Relaxed structures from a DFT study of interstitial H near the interface of Al2O3 on Al0.25Ga0.75N(0001)

They can include metastable forms and reference structures, such as a clean host or a free molecule. Learned potentials proposed many of the starting structures, and made any amorphous part.

A periodic cell (Al71Ga56H5N75O79, net moment 1 μB), relaxed in HSE06:
286
Lattice="11.4785 0 0 -0.4415 11.47 0 -0.3357 -0.4538 23.5157" pbc="T T T"
N 3.488 0.887 0.016
N 5.574 3.18 0.043
N 2.527 4 0.119
N 10.948 4.795 0.116
N 7.84 5.495 0.07
N 0.799 10.093 0.066
N 0.354 1.684 0.204
N 8.721 2.399 0.156
N 4.708 6.291 0.207
N 6.917 8.593 0.188
N 6.532 0.164 0.32
N 1.732 7.083 0.282
N 10.038 7.845 0.326
N 3.943 9.33 0.252
N 9.112 10.922 0.33
Al 5.17 1.46 0.728
Ga 2.18 2.18 0.724
Ga 7.345 3.72 0.688
Ga 10.473 3.007 0.752
Ga 4.317 4.465 0.768
Ga 1.219 5.256 0.804
Ga 9.568 6.001 0.808
Ga 6.536 6.764 0.781
Al 3.483 7.575 0.848
Ga 2.564 10.625 0.759
Ga 10.954 11.341 0.809
Al 8.28 0.719 0.882
Ga 0.352 8.354 0.853
Ga 8.663 9.094 0.899
Al 5.661 9.837 0.861
N 5.166 1.396 2.672
N 2.149 2.172 2.7
N 10.511 2.972 2.705
N 7.393 3.728 2.687
N 4.31 4.493 2.727
N 6.518 6.801 2.736
N 3.393 7.563 2.734
N 5.655 9.893 2.747
N 2.547 10.671 2.72
N 8.236 0.684 2.76
N 1.235 5.305 2.757
N 9.607 6.016 2.762
N 0.388 8.31 2.794
N 8.72 9.092 2.815
N 10.944 11.373 2.751
Al 6.497 0.185 3.336
Al 3.438 0.934 3.334
Ga 5.633 3.196 3.318
Ga 2.544 3.978 3.343
Ga 3.863 9.369 3.346
Ga 0.36 1.7 3.352
Ga 8.73 2.478 3.351
Ga 10.944 4.749 3.378
Ga 7.827 5.505 3.355
Ga 4.748 6.286 3.35
Al 1.677 7.047 3.373
Ga 10.063 7.808 3.381
Ga 6.948 8.581 3.403
Ga 0.805 10.118 3.396
Ga 9.159 10.892 3.391
N 6.518 0.182 5.237
N 3.402 0.901 5.251
N 0.31 1.725 5.31
N 8.78 2.479 5.31
N 5.642 3.218 5.276
N 2.541 3.979 5.295
N 10.924 4.71 5.337
N 7.808 5.547 5.309
N 4.792 6.318 5.308
N 1.662 7.039 5.271
N 10.032 7.841 5.332
N 3.837 9.391 5.297
N 0.823 10.131 5.342
N 9.17 10.842 5.344
N 6.985 8.566 5.354
Ga 8.283 0.684 5.921
Ga 5.173 1.433 5.897
Ga 2.095 2.194 5.941
Al 10.502 2.961 5.942
Ga 7.412 3.737 5.913
Ga 4.317 4.51 5.886
Ga 1.219 5.257 5.944
Ga 9.601 6.029 5.918
Al 6.528 6.81 5.905
Ga 3.426 7.586 5.91
Ga 0.345 8.331 5.933
Al 8.732 9.089 5.928
Ga 5.63 9.873 5.91
Al 2.55 10.636 5.922
Ga 11.387 -0.077 5.958
N 5.161 1.452 7.847
N 4.268 4.502 7.826
N 6.533 6.813 7.793
N 8.752 9.104 7.824
N 2.568 10.615 7.823
N -0.057 -0.045 7.916
N 8.284 0.711 7.879
N 2.059 2.23 7.917
N 10.5 2.91 7.853
N 7.438 3.706 7.865
N 1.248 5.232 7.919
N 9.617 6.017 7.86
N 3.431 7.629 7.863
N 0.348 8.321 7.882
N 5.586 9.883 7.858
Ga 5.626 3.241 8.435
Ga 4.758 6.305 8.406
Ga 6.96 8.624 8.435
Ga 6.501 0.2 8.5
Ga 3.401 0.929 8.51
Al 0.331 1.695 8.538
Al 8.75 2.454 8.454
Al 2.568 3.975 8.467
Ga 10.906 4.723 8.499
Ga 7.839 5.528 8.463
Ga 1.679 7.058 8.501
Ga 10.057 7.799 8.498
Al 3.858 9.385 8.463
Ga 0.81 10.101 8.53
Ga 9.195 10.892 8.494
N 8.78 2.477 10.335
N 4.768 6.288 10.325
N 5.603 3.284 10.368
N 2.642 3.984 10.373
N 7.809 5.544 10.412
N 10.062 7.766 10.447
N 6.939 8.706 10.371
N 3.856 9.422 10.359
N 9.219 10.89 10.44
N 6.464 0.217 10.462
N 3.378 0.902 10.481
N 0.307 1.689 10.491
N 10.873 4.704 10.471
N 1.694 7.033 10.476
N 0.854 10.051 10.496
Ga 7.405 3.72 10.912
Ga 1.232 5.204 10.884
Ga 5.135 1.532 11.043
Al 10.458 2.937 11.04
Al 4.367 4.568 10.967
Ga 6.502 6.874 10.954
Ga 3.497 7.605 10.964
Ga 8.75 9.116 10.991
Al 5.594 9.919 10.984
Ga 8.286 0.696 11.051
Ga 2.09 2.236 11.059
Ga 0.342 8.261 11.134
Al 2.558 10.609 11.102
Ga -0.055 -0.176 11.175
Ga 9.537 6.016 11.16
H 8.335 0.716 12.59
O 7.355 3.352 12.736
O 4.648 4.762 12.725
O 1.15 4.989 12.715
O 6.603 7.357 12.723
O 5.328 9.918 12.724
O 3.876 7.496 12.768
O 9.082 8.972 12.815
O 4.784 2.048 12.858
O 10.415 2.973 12.868
O 2.592 10.79 12.897
O 1.902 2.429 12.987
O 9.004 6.124 12.998
O 0.237 7.879 13.041
O -0.232 10.74 12.985
Al 8.167 7.664 13.547
Al 0.529 3.546 13.654
Al 5.727 3.46 13.663
Al 5.318 8.31 13.684
Al 8.757 2.83 13.751
Al 3.985 6.052 13.789
Al 0.838 6.374 13.775
Al 4.16 10.746 13.836
Al 10.595 9.21 13.928
Al 3.367 2.17 13.97
Al 1.16 11.159 14.18
H 6.462 5.13 14.394
O 8.727 1.256 14.617
O -0.361 5.374 14.601
O 2.405 6.176 14.649
O 6.974 8.573 14.749
O 5.57 0.373 14.826
Al 9.348 5.707 14.772
O 4.17 3.527 14.859
O 5.093 6.812 14.912
O 4.235 9.311 14.862
O 3.136 0.683 14.973
O 9.019 3.965 15.035
O 9.574 7.594 14.988
O 0.47 0.799 15.069
O 6.743 2.84 15.094
O 0.76 9.652 15.116
O 9.505 10.186 15.114
Al 10.198 0.438 15.257
Al 7.074 1.049 15.435
O 0.835 3.354 15.394
O 7.493 5.847 15.528
Al 8.036 9.532 15.834
Al 6.499 7.273 16.011
Al 7.508 4.093 16.185
Al -0.123 4.735 16.322
Al 4.539 0.746 16.353
Al 2.347 6.341 16.422
O 7.303 10.996 16.414
Al 0.563 1.931 16.557
Al 4.357 3.852 16.594
Al 4.019 9.029 16.55
O 2.507 8.094 16.731
O 10.33 1.275 16.78
O 9.726 5.682 16.805
Al 0.987 9.111 16.767
O 0.734 6.128 16.886
Al 9.645 7.46 16.912
O 6.166 1.308 17.043
O 7.981 8.157 16.973
O 3.828 2.254 17.137
O 5.942 4.395 17.231
O 5.302 7.955 17.227
O 3.272 5.111 17.287
O 10.802 8.773 17.293
O 3.949 10.654 17.301
O -0.201 3.408 17.552
O 8.502 3.687 17.666
Al 7.181 0.268 17.934
O 1.517 1.329 18.003
Al 9.626 2.372 17.952
O 1.559 9.801 18.359
O 8.5 1.095 18.65
Al 9.08 5.233 18.557
Al 3.265 2.229 18.812
O 9.726 7.1 18.849
Al 5.059 7.584 18.949
Al 10.285 9.213 18.969
Al 1.525 -0.086 19.102
Al 5.889 4.54 19.052
O 5.907 10.694 19.089
O 2.107 3.59 19.216
Al 2.927 5.218 19.244
O 8.686 10.008 19.217
Al 4.086 10.566 19.213
O -0.631 10.923 19.184
Al 0.28 3.362 19.336
O 4.65 5.917 19.296
O 3.734 8.73 19.269
O 1.685 6.56 19.36
O 3.397 0.52 19.473
O 10.562 2.058 19.484
O 4.784 3.193 19.533
O 10.642 4.836 19.494
Al 1.937 8.364 19.525
Al 9.85 0.39 19.573
O 7.529 5.11 19.573
Al -0.186 6.567 19.687
Al 7.111 9.595 19.729
O 6.487 8.008 19.811
O 0.111 8.421 19.95
O 1.581 -0.349 21.019
O 6.708 2.002 21.226
O 0.544 3.529 21.218
O 3.044 5.036 21.174
O 3.979 10.526 21.192
O 9.284 0.523 21.294
O 2.038 8.586 21.345
O 3.401 2.199 21.428
Al 5.219 2.854 21.419
O 5.787 4.679 21.423
Al 3.18 0.372 21.548
O 8.929 3.763 21.479
Al 7.584 5.041 21.515
O 10.805 6.283 21.452
O 7.234 9.667 21.498
O 8.011 6.839 21.606
O 4.814 7.554 21.599
O 10.021 9.194 21.626
Al 0.469 9.518 21.632
Al 10.586 4.462 21.713
Al 8.324 2.036 21.776
Al 2.237 3.554 21.75
Al 6.617 7.987 21.759
Al 4.463 5.809 21.856
Al 3.661 8.919 21.901
Al 9.622 7.456 22.015
Al 8.743 10.39 22.027
H 0.012 1.208 22.7
H 6.224 -0.309 22.811
H 1.366 6.654 22.779

A periodic cell (Al71Ga56H5N75O79, charge -1), relaxed in HSE06:
286
Lattice="11.4785 0 0 -0.4415 11.47 0 -0.3357 -0.4538 23.5157" pbc="T T T"
N 3.484 0.868 0.032
N 5.571 3.165 0.074
N 2.539 3.99 0.145
N 10.949 4.791 0.069
N 7.832 5.486 0.072
N 0.786 10.078 0.068
N 0.355 1.674 0.204
N 8.722 2.395 0.162
N 4.698 6.283 0.231
N 6.906 8.585 0.181
N 3.93 9.314 0.243
N 6.526 0.155 0.323
N 1.723 7.075 0.282
N 10.016 7.841 0.337
N 9.098 10.918 0.329
Al 5.165 1.446 0.738
Ga 2.178 2.171 0.727
Ga 10.48 3.015 0.727
Ga 7.346 3.714 0.687
Ga 4.318 4.455 0.785
Ga 1.205 5.242 0.782
Ga 9.572 5.979 0.777
Ga 6.535 6.753 0.776
Al 3.472 7.565 0.85
Ga 0.336 8.339 0.846
Al 5.649 9.826 0.849
Ga 2.552 10.608 0.756
Ga 10.944 11.335 0.798
Al 8.274 0.718 0.88
Ga 8.648 9.09 0.897
N 5.165 1.384 2.682
N 2.149 2.161 2.704
N 10.513 2.967 2.694
N 7.394 3.72 2.692
N 4.313 4.484 2.743
N 1.233 5.296 2.748
N 9.609 6.004 2.75
N 6.518 6.794 2.736
N 3.391 7.556 2.737
N 5.651 9.885 2.74
N 2.544 10.66 2.72
N 10.941 11.366 2.745
N 8.234 0.678 2.76
N 0.385 8.301 2.79
N 8.715 9.087 2.815
Al 6.498 0.175 3.334
Al 3.436 0.923 3.334
Ga 0.358 1.694 3.343
Ga 8.735 2.473 3.342
Ga 5.637 3.186 3.319
Ga 2.542 3.971 3.336
Ga 7.831 5.498 3.346
Ga 4.75 6.28 3.346
Ga 3.861 9.361 3.341
Ga 10.945 4.742 3.367
Al 1.674 7.037 3.364
Ga 10.06 7.797 3.366
Ga 6.944 8.574 3.397
Ga 0.8 10.11 3.388
Ga 9.158 10.886 3.384
N 6.524 0.173 5.236
N 3.405 0.892 5.252
N 0.312 1.718 5.304
N 8.786 2.471 5.305
N 5.648 3.208 5.278
N 2.545 3.971 5.291
N 10.93 4.701 5.331
N 7.815 5.54 5.305
N 4.798 6.311 5.304
N 1.669 7.031 5.264
N 10.037 7.834 5.322
N 6.989 8.559 5.349
N 3.842 9.384 5.293
N 0.826 10.126 5.335
N 9.175 10.837 5.337
Ga 8.29 0.677 5.918
Ga 5.178 1.423 5.892
Ga 2.095 2.188 5.936
Al 10.506 2.953 5.936
Ga 7.42 3.728 5.907
Ga 4.322 4.503 5.878
Ga 1.226 5.25 5.937
Ga 9.61 6.022 5.909
Al 6.535 6.802 5.9
Ga 3.434 7.578 5.904
Ga 0.352 8.324 5.92
Al 8.738 9.084 5.915
Ga 5.634 9.864 5.907
Al 2.553 10.627 5.916
Ga 11.391 -0.083 5.955
N 5.166 1.442 7.843
N 10.505 2.902 7.847
N 4.279 4.496 7.818
N 6.544 6.806 7.787
N 8.764 9.102 7.808
N 2.579 10.604 7.815
N -0.05 -0.05 7.913
N 8.294 0.704 7.879
N 2.06 2.226 7.914
N 7.447 3.695 7.861
N 1.266 5.226 7.911
N 9.634 6.011 7.851
N 3.449 7.622 7.855
N 0.368 8.316 7.865
N 5.596 9.876 7.854
Ga 5.632 3.235 8.424
Ga 7.855 5.521 8.449
Ga 4.769 6.297 8.407
Ga 6.978 8.62 8.425
Ga 6.511 0.192 8.494
Ga 3.4 0.92 8.497
Al 0.332 1.69 8.542
Al 8.759 2.446 8.459
Al 2.583 3.967 8.466
Ga 10.927 4.713 8.488
Ga 1.699 7.054 8.493
Ga 10.075 7.803 8.479
Al 3.869 9.375 8.462
Ga 0.82 10.095 8.524
Ga 9.204 10.883 8.5
N 8.787 2.47 10.345
N 4.79 6.275 10.328
N 5.606 3.27 10.356
N 2.67 3.974 10.373
N 7.837 5.536 10.393
N 10.097 7.783 10.413
N 6.963 8.704 10.354
N 3.873 9.411 10.359
N 9.229 10.882 10.445
N 6.472 0.209 10.453
N 3.369 0.894 10.461
N 0.298 1.688 10.496
N 10.911 4.693 10.453
N 1.731 7.031 10.459
N 0.869 10.051 10.483
Ga 7.406 3.718 10.894
Ga 1.265 5.205 10.876
Ga 6.532 6.87 10.932
Ga 5.126 1.512 11.006
Al 4.394 4.561 10.982
Ga 3.528 7.596 10.989
Ga 8.772 9.102 11.012
Al 5.615 9.907 10.976
Ga 8.294 0.684 11.067
Ga 2.083 2.233 11.056
Al 10.459 2.946 11.065
Ga 9.591 6.027 11.1
Ga 0.376 8.259 11.126
Al 2.569 10.603 11.099
Ga -0.042 -0.186 11.183
H 8.324 0.669 12.608
O 7.275 3.337 12.709
O 1.249 5.005 12.701
O 6.639 7.357 12.687
O 5.365 9.91 12.713
O 4.701 2.006 12.816
O 4.749 4.753 12.752
O 3.959 7.477 12.788
O 9.093 8.944 12.828
O 10.367 3.047 12.9
O 9.177 6.184 12.899
O 2.619 10.789 12.887
O 1.837 2.421 12.972
O 0.348 7.891 13.003
O -0.201 10.73 12.981
Al 5.645 3.353 13.606
Al 8.167 7.611 13.554
Al 0.515 3.622 13.685
Al 5.415 8.304 13.706
Al 8.681 2.969 13.768
Al 4.091 6.053 13.826
Al 0.913 6.389 13.765
Al 4.183 10.707 13.811
Al 3.284 2.125 13.949
Al 10.62 9.179 13.959
Al 1.14 11.173 14.201
O -0.285 5.263 14.513
O 8.687 1.404 14.644
O 2.489 6.199 14.649
Al 9.485 5.814 14.678
O 6.977 8.665 14.735
O 5.533 0.388 14.805
O 4.069 3.483 14.819
H 7.866 6.498 14.803
O 4.268 9.275 14.844
O 8.676 4.245 14.94
O 5.298 6.707 14.922
O 9.953 7.686 14.944
O 3.084 0.669 14.977
O 0.446 0.829 15.084
O 6.617 2.912 15.069
O 0.799 9.677 15.138
O 9.504 10.286 15.055
Al 10.166 0.531 15.252
Al 7.018 1.117 15.432
O 0.869 3.361 15.426
Al 8.04 9.65 15.764
Al 6.672 7.282 16.108
Al 4.483 0.734 16.345
Al 7.321 4.129 16.29
Al -0.091 4.777 16.34
Al 2.363 6.386 16.412
O 7.299 11.09 16.385
Al 4.074 9.042 16.538
Al 0.548 1.957 16.592
Al 4.164 3.77 16.565
O 9.785 5.718 16.594
O 2.561 8.122 16.744
O 10.297 1.355 16.782
O 0.716 6.256 16.759
Al 9.807 7.508 16.802
Al 1.042 9.14 16.782
O 8.169 8.293 16.86
O 6.101 1.315 17.03
O 7.294 5.865 16.962
O 3.698 2.18 17.148
O 5.367 8.03 17.224
O 5.725 4.083 17.256
O 3.168 5.083 17.272
O 10.869 8.826 17.329
O 3.925 10.651 17.29
O -0.191 3.463 17.578
O 8.472 3.701 17.615
Al 7.148 0.306 17.925
Al 9.607 2.445 17.986
O 1.437 1.345 18.075
Al 8.597 5.477 18.196
O 1.572 9.816 18.4
O 8.465 1.125 18.653
O 9.685 6.972 18.73
Al 3.286 2.214 18.872
Al 5.06 7.559 18.913
Al 5.795 4.484 18.999
Al 10.281 9.268 18.953
Al 1.506 -0.08 19.142
O 5.882 10.704 19.072
O 8.666 10.015 19.221
Al 4.055 10.537 19.208
O -0.652 10.948 19.216
O 2.134 3.573 19.254
Al 2.871 5.229 19.257
O 4.6 5.893 19.25
O 1.648 6.565 19.316
O 3.726 8.698 19.28
Al 0.318 3.305 19.368
O 3.378 0.5 19.492
O 10.529 2.066 19.49
Al 1.903 8.346 19.523
Al 9.817 0.414 19.572
O 4.772 3.129 19.592
O 7.399 5.067 19.576
O 10.834 4.773 19.685
Al -0.259 6.514 19.678
Al 7.083 9.605 19.722
O 6.469 8.01 19.803
O 0.05 8.4 19.93
O 1.566 -0.369 21.045
O 3.003 5.038 21.195
O 3.961 10.498 21.195
O 9.262 0.521 21.296
O 6.693 1.962 21.268
O 0.563 3.344 21.299
O 2.002 8.561 21.339
O 3.405 2.167 21.465
Al 5.215 2.832 21.451
O 8.907 3.753 21.468
O 5.746 4.65 21.482
Al 7.557 5.015 21.463
O 10.786 6.325 21.476
O 7.209 9.661 21.494
Al 3.171 0.347 21.566
Al 10.613 4.444 21.577
O 7.986 6.823 21.591
O 4.798 7.524 21.602
O 9.995 9.193 21.641
Al 0.435 9.495 21.632
Al 6.597 7.972 21.744
Al 8.319 2.041 21.78
Al 2.238 3.517 21.772
Al 4.437 5.785 21.883
Al 3.637 8.886 21.884
Al 9.59 7.452 22.026
Al 8.719 10.389 22.023
H 0.028 1.222 22.699
H 6.217 -0.307 22.814
H 1.35 6.649 22.779
